Relaxed surfaces of MnGa3Nb11WO36 (P1)

Miller indices refer to the conventional cell with roughly a = 8.5 Å, b = 9.9 Å, c = 7.4 Å, alpha = 90.5°, beta = 85.8°, gamma = 86.0°. A slab's termination, or an adsorbate's site, needn't be the most stable one. Unless it was free, the lattice is the bulk crystal's, which may come from another functional.

A (110) slab (6 Ga, 2 Mn, 22 Nb, 72 O and 2 W atoms, net moment 10 μB), relaxed in r2SCAN with the first 44 atoms held:
104
Lattice="7.38 0 0 0.6064 12.7549 0 0 0 28.5081" pbc="T T F"
Ga 0.865 1.138 11.712
O 0.71 4.575 12.027
O 3.121 5.86 12.108
Ga 4.802 1.381 12.218
Nb 6.287 4.316 12.288
O 4.546 8.289 12.348
Nb 6.298 7.839 12.444
O 7.083 9.692 12.361
O 4.397 3.278 12.627
Nb 2.62 4.202 12.59
O 1.285 12.282 12.597
O 3.216 0.435 12.785
O 5.834 5.958 12.935
Nb 2.57 7.748 12.871
Nb 6.906 11.442 12.853
Nb 3.352 11.401 13.017
O 0.82 7.348 13.213
O 2.378 9.592 13.414
O 5.019 10.829 13.664
O 5.749 0.625 13.759
O 6.641 3.589 14.129
O 2.247 4.34 14.379
O 3.369 7.113 14.548
O 6.121 8.499 14.762
O 7.227 11.188 14.918
O 2.752 11.635 14.881
O 0.783 0.9 15.335
Mn 1.558 10.082 15.325
O 3.175 2.19 15.5
Nb 6.405 0.543 15.609
Ga 5.498 10.361 15.606
O 7.093 5.837 15.745
O 4.508 4.515 15.755
Nb 2.729 0.432 15.928
Nb 6.263 4.025 15.877
O 5.044 12.256 16.015
O 1.378 8.218 16.062
W 2.628 3.907 16.238
Nb 6.951 7.617 16.174
O 3.851 9.441 16.188
Nb 3.426 7.629 16.324
O 5.871 2.173 16.355
O 0.92 3.539 16.54
O 2.399 5.733 16.819
O 6.558 11.358 6.55
O 2.904 1.737 7.776
O 1.074 8.304 7.899
O 6.032 6.228 8.022
O 5.315 3.39 8.175
Nb 6.523 11.371 8.228
O 6.209 0.579 8.634
O 6.15 9.493 8.64
O 4.417 11.86 8.616
Nb 6.843 7.673 8.73
O 1.172 11.271 8.723
O 3.738 6.579 8.886
O 3.198 9.595 8.899
Ga 4.682 4.982 8.96
Nb 2.439 7.795 9.203
O 0.605 2.77 9.296
Nb 2.644 2.154 9.403
Nb 6.106 2.242 9.365
W 2.888 11.331 9.381
O 0.991 6.497 9.474
O 2.998 4.105 9.596
Mn 1 4.644 9.809
O 1.76 0.429 10.127
O 4.38 1.769 10.329
O 5.834 4.492 10.44
O 6.475 7.581 10.646
O 2.249 8.227 11.006
O 3.204 10.916 11.14
O 6.606 2.055 11.52
O 6.036 12.25 11.502
O 2.05 2.52 11.758
O 6.507 9.592 17.122
O 5.061 7.04 17.183
O 7.329 12.673 17.536
O 2.325 0.306 17.765
O 3.292 3.28 17.923
O 6.087 4.415 17.935
O 7.469 7.35 18.263
O 2.835 7.898 18.383
Ga 1.674 6.335 18.582
Nb 6.762 9.355 18.994
Ga 4.897 6.69 19.097
Nb 6.428 0.272 19.292
O 1.119 4.621 19.518
O 3.334 5.683 19.455
O 6.434 11.039 19.549
Nb 2.615 0.197 19.633
O 6.73 2.139 19.562
Nb 6.57 4.111 19.6
O 5.124 8.512 19.604
O 4.476 0.511 19.697
Nb 3.056 3.683 19.716
O 1.112 9.4 19.75
Nb 3.018 9.206 19.926
O 3.477 11.099 20.015
O 1.295 12.62 20.103
O 6.04 5.8 20.227
O 2.316 2.023 20.325
O 4.706 3.557 20.428
O 3.04 8.435 21.442

A (110) slab (6 Ga, 2 Mn, 22 Nb, 72 O and 2 W atoms, net moment 10 μB), relaxed in r2SCAN with the first 48 atoms held:
104
Lattice="7.38 0 0 0.6064 12.7549 0 0 0 29.0095" pbc="T T F"
O 5.395 3.313 11.768
O 6.502 6.002 11.924
O 2.027 6.449 11.887
Mn 0.833 4.896 12.331
O 0.665 8.469 12.341
O 3.056 9.759 12.506
Ga 4.773 5.174 12.612
Nb 6.286 8.111 12.615
O 6.367 0.65 12.751
O 4.389 12.083 12.761
Nb 2.611 8.001 12.934
Nb 6.144 11.594 12.883
O 4.319 7.07 13.022
O 0.653 3.031 13.068
Nb 6.226 2.43 13.18
O 3.126 4.255 13.194
W 2.509 11.475 13.244
Nb 2.701 2.442 13.33
O 5.752 9.742 13.361
O 0.801 11.107 13.546
O 1.674 0.546 13.825
O 4.361 1.855 14.057
O 5.749 4.362 14.129
O 6.658 7.374 14.444
O 2.153 8.038 14.671
O 3.202 10.94 14.88
O 6.052 12.224 15.134
O 6.623 2.079 15.3
O 2.086 2.527 15.325
Ga 0.865 1.138 15.458
O 0.71 4.575 15.772
O 3.121 5.86 15.853
Ga 4.802 1.381 15.963
Nb 6.287 4.316 16.033
O 4.546 8.289 16.093
O 7.083 9.692 16.107
Nb 6.298 7.839 16.189
Nb 2.62 4.202 16.335
O 1.285 12.282 16.342
O 4.397 3.278 16.373
O 3.216 0.435 16.531
Nb 2.57 7.748 16.616
Nb 6.906 11.442 16.599
O 5.834 5.958 16.68
Nb 3.352 11.401 16.763
O 0.82 7.348 16.958
O 2.378 9.592 17.159
O 5.019 10.829 17.409
O 6.03 2.202 6.947
O 5.703 11.859 7.073
O 5.457 7.001 8.447
Nb 5.952 2.361 8.624
O 6.407 9.522 8.592
O 0.784 11.639 8.659
Nb 6.098 11.595 8.691
O 3.888 2.792 8.808
O 0.552 2.238 9.072
O 6.272 4.352 9.086
O 3.154 7.612 9.15
Ga 4.702 8.707 9.052
O 4.093 10.513 9.119
O 2.559 0.344 9.254
O 5.521 0.632 9.371
Nb 2.351 2.155 9.596
Nb 2.305 11.317 9.632
O 0.541 6.867 9.666
Ga 7.552 8.713 9.728
Nb 6.051 5.974 9.796
O 1.907 4.374 10.011
Nb 2.44 6.136 10.037
O 1.683 9.584 10.085
O 4.272 5.675 10.706
O 5.78 8.275 10.752
O 6.452 11.194 11.185
O 2.141 11.911 11.443
O 2.648 2.005 11.535
O 5.789 0.612 17.582
O 6.711 3.404 17.85
O 2.392 4.212 18.133
O 3.386 7.176 18.389
O 6.172 8.542 18.576
O 2.809 11.638 18.674
O 7.152 11.042 18.769
Mn 1.626 10.039 19.089
Ga 5.256 10.317 19.175
Nb 6.105 0.343 19.405
O 6.941 5.782 19.354
Nb 6.479 3.782 19.576
O 2.95 2.044 19.832
O 0.511 0.34 19.925
O 4.627 4.286 19.872
Nb 6.837 7.47 19.901
O 3.787 9.458 19.935
O 5.135 12.115 19.984
Nb 2.469 0.209 20.144
Nb 3.311 7.535 20.136
O 5.871 2.019 20.164
O 1.275 8.254 20.219
W 2.795 3.887 20.345
O 0.839 3.731 20.376
O 2.638 5.869 20.655
O 5.217 7.409 20.873
O 3.031 12.463 21.772
O 3.041 3.592 21.992

A (100) slab (6 Ga, 2 Mn, 22 Nb, 72 O and 2 W atoms, net moment 9.9 μB), relaxed in r2SCAN with the first 52 atoms held:
104
Lattice="7.38 0 0 -0.1188 10.1341 0 0 0 31.7093" pbc="T T F"
O 2.477 3.071 12.29
O 6.249 6.328 12.339
O 2.525 8.077 12.294
O 6.358 1.323 12.376
O 1.653 0.548 13.095
O 1.555 5.536 13.072
O 5.326 3.861 13.333
O 5.277 8.97 13.375
Nb 6.107 7.372 13.843
Nb 6.18 2.303 13.907
Nb 2.627 2.164 14.003
Nb 2.583 7.281 13.963
O 4.294 1.306 14.104
O 4.242 6.359 14.115
O 0.534 7.896 14.159
O 0.56 3.101 14.274
Ga 0.746 4.892 14.685
Mn 0.714 9.778 14.848
O 3.098 3.653 15.019
O 3.007 8.725 15.067
Ga 4.684 4.737 15.224
O 6.504 5.7 15.193
Ga 4.654 9.799 15.244
O 6.502 0.74 15.281
O 2.027 1.099 15.55
O 1.968 6.018 15.509
O 5.631 8.184 15.837
O 5.63 3.148 15.872
O 4.319 0.808 16.81
O 4.279 5.882 16.791
Nb 6.286 1.856 17.199
O 0.665 2.306 17.232
Nb 6.168 6.882 17.228
O 0.591 7.25 17.205
Nb 2.611 1.562 17.364
Nb 2.501 6.597 17.378
O 6.658 0.089 18.075
O 6.522 5.115 18.12
O 3.003 8.156 18.121
O 3.056 3.159 18.213
O 2.153 0.434 18.686
O 5.752 2.578 18.841
O 2.129 5.51 18.805
O 5.716 7.679 18.803
Nb 6.144 4.279 19.715
Nb 6.18 9.41 19.688
O 0.801 3.474 19.887
W 2.509 3.951 19.906
O 4.389 4.726 19.949
O 0.701 8.532 19.935
Nb 2.451 9.059 19.946
O 4.428 9.81 19.915
O 5.519 4.21 7.619
O 3.665 2.01 8.002
O 0.189 2.354 8.004
O 0.004 7.223 7.965
O 3.589 6.879 8.064
Nb 5.505 2.679 8.447
Nb 5.512 7.034 8.625
Nb 1.894 2.233 8.788
Nb 1.797 7.216 8.792
O 2.037 8.811 9.519
O 6.003 0.858 9.565
O 2.155 3.817 9.642
O 5.834 5.761 9.806
O 5.335 8.398 9.755
O 1.665 1.135 10.204
O 5.218 3.285 10.18
O 1.525 6.204 10.269
Nb 5.628 10.05 11.041
O 3.907 0.064 11.303
O 0.087 4.133 11.412
W 1.864 4.61 11.436
O 0.027 9.19 11.376
Nb 5.526 4.72 11.46
O 3.703 5.213 11.473
Nb 1.832 9.721 11.474
O 7.22 0.777 20.67
O 3.153 2.565 20.919
O 3.083 7.505 20.855
O 6.82 5.652 20.961
O 2.176 5.016 21.508
O 2.49 0.055 21.608
O 5.909 8.381 21.602
O 6.063 3.083 21.756
Nb 7.052 1.481 22.288
Nb 6.732 6.879 22.476
O 4.765 5.904 22.581
Nb 3.04 6.677 22.601
Nb 3.286 1.624 22.732
O 1.11 7.567 22.726
O 5.116 0.767 22.825
O 1.236 2.542 22.865
Ga 5.363 4.227 23.032
Ga 1.273 4.367 23.093
Ga 5.238 9.106 23.272
O 0.047 0.012 23.437
Mn 1.679 9.294 23.429
O 3.469 8.365 23.495
O 4 3.155 23.567
O 6.982 4.993 23.578
O 2.376 5.534 23.948
O 6.079 7.689 24.072
O 2.628 0.673 24.154

A (120) slab (9 Ga, 3 Mn, 33 Nb, 108 O and 3 W atoms, net moment 15 μB), relaxed in r2SCAN with the first 69 atoms held:
156
Lattice="7.38 0 0 1.3316 19.1654 0 0 0 29.3396" pbc="T T F"
O 4.397 6.611 11.713
O 5.044 16.208 11.728
Mn 1.558 13.93 11.846
O 5.445 2.61 11.893
O 6.121 12.25 11.875
Ga 4.802 4.691 11.997
Ga 5.498 14.289 12.011
O 2.596 1.319 12.107
O 3.369 10.877 12.163
O 3.216 4.005 12.861
O 3.851 13.633 12.879
O 2.879 17.694 12.931
O 0.679 3.089 13.003
O 6.641 7.431 13.01
O 2.247 8.221 12.979
O 7.383 16.993 12.953
O 1.378 12.444 13.191
Nb 6.299 2.393 13.539
Nb 6.951 11.92 13.507
Nb 3.426 11.984 13.644
O 6.477 0.582 13.694
Nb 2.746 2.413 13.707
O 5.749 4.526 13.705
O 7.093 10.103 13.731
O 6.475 14.063 13.717
O 4.508 8.869 14.206
O 5.271 18.43 14.174
Nb 7.023 18.042 14.422
O 4.413 2.104 14.513
Nb 6.263 8.454 14.493
O 5.086 11.69 14.531
O 1.772 0.858 14.714
O 3.175 6.603 14.785
O 2.399 10.384 14.774
O 3.846 16.071 14.804
W 2.628 8.47 14.872
Nb 3.295 18.107 14.854
O 0.783 5.338 15.083
O 1.435 14.839 15.18
O 0.92 8.231 15.285
O 1.545 17.852 15.315
O 2.145 3.287 15.369
Nb 6.405 5.1 15.466
O 2.811 12.765 15.481
Nb 7.012 14.689 15.516
O 6.56 16.454 15.543
O 6.621 2.882 15.561
O 5.871 6.888 15.591
O 7.348 12.337 15.615
Nb 2.729 5.108 15.803
Nb 3.345 14.688 15.838
Ga 1.59 11.512 16.094
O 4.437 4.267 16.213
O 5.123 13.837 16.198
Mn 0.952 1.989 16.331
O 5.514 0.309 16.36
O 6.17 9.835 16.378
Ga 4.892 2.349 16.496
Ga 5.527 11.916 16.482
O 3.321 8.544 16.592
O 4.094 18.102 16.648
O 3.941 11.23 17.346
O 3.245 1.693 17.364
O 6.777 5.053 17.438
O 2.272 5.754 17.416
O 1.404 10.314 17.489
O 7.366 14.656 17.495
O 2.973 15.446 17.464
O 0.772 0.503 17.676
O 6.118 14.809 7.34
O 5.377 5.357 7.412
O 2.868 3.745 7.643
O 5.734 0.076 8.046
O 6.412 9.569 8.042
Ga 5.218 16.222 8.01
Ga 4.515 6.791 8.109
O 3.52 15.982 8.345
O 1.386 14.418 8.488
O 2.844 6.583 8.594
O 6.136 2.816 8.825
O 0.569 4.938 8.784
O 6.826 12.421 8.787
Nb 6.965 14.228 8.94
Nb 2.528 4.671 9.03
Nb 6.135 4.671 9.001
O 6.478 16.518 9.236
O 5.803 6.926 9.337
O 4.399 11.044 9.313
O 3.675 1.497 9.4
Nb 6.471 10.573 9.418
Nb 3.142 14.332 9.397
Nb 5.801 1.024 9.451
O 4.973 14.099 9.82
O 0.435 0.911 9.9
O 1.047 10.519 9.872
O 4.308 4.52 10.015
W 2.184 1.291 10.348
O 3.196 8.792 10.287
Nb 2.897 10.709 10.315
O 2.499 12.743 10.271
O 3.87 18.531 10.269
O 1.735 3.139 10.351
O 1.464 17.244 10.63
O 0.733 7.692 10.716
O 6.625 18.842 10.842
O 5.935 9.33 10.883
O 7.229 14.748 10.97
O 2.766 15.232 10.965
Nb 7.081 17.059 11.024
O 6.581 5.077 11.09
Nb 6.353 7.551 11.086
O 2.01 5.578 11.19
Nb 3.366 17.104 11.331
Nb 2.628 7.374 11.386
Ga 0.811 4.295 11.625
Nb 6.991 9.532 18.033
Nb 7.637 19.069 17.993
Nb 2.891 0.028 18.142
O 7.162 7.727 18.106
O 7.712 17.277 18.102
O 5.891 2.212 18.178
O 6.475 11.78 18.178
Nb 3.467 9.728 18.26
O 5.115 9.238 18.756
O 5.853 18.917 18.877
Nb 6.509 5.987 18.959
Nb 7.112 15.562 19.022
O 4.593 6.484 19.053
O 5.214 16.055 19.148
Nb 2.712 6.195 19.263
O 3.091 17.801 19.305
O 2.49 8.066 19.519
W 3.396 15.819 19.759
O 0.766 6.102 19.866
O 7.283 10.052 19.939
O 3.484 13.965 19.936
O 1.456 15.752 19.857
Nb 6.147 2.59 20.028
O 5.979 4.454 19.979
O 3.011 10.52 20.012
Nb 6.763 12.124 20.028
O 6.671 0.458 20.059
O 2.429 1.003 20.126
O 6.705 14.008 20.053
Ga 2.305 19.155 20.228
O 2.921 4.67 20.33
O 0.585 2.784 20.641
Mn 1.534 9.388 20.671
O 1.174 12.201 20.778
O 4.564 2.367 20.921
O 5.184 11.84 20.88
Nb 2.55 2.834 21.027
Nb 3.14 12.323 20.95
O 3.648 16.223 21.385
O 3.159 12.397 22.649
O 2.438 2.8 22.716
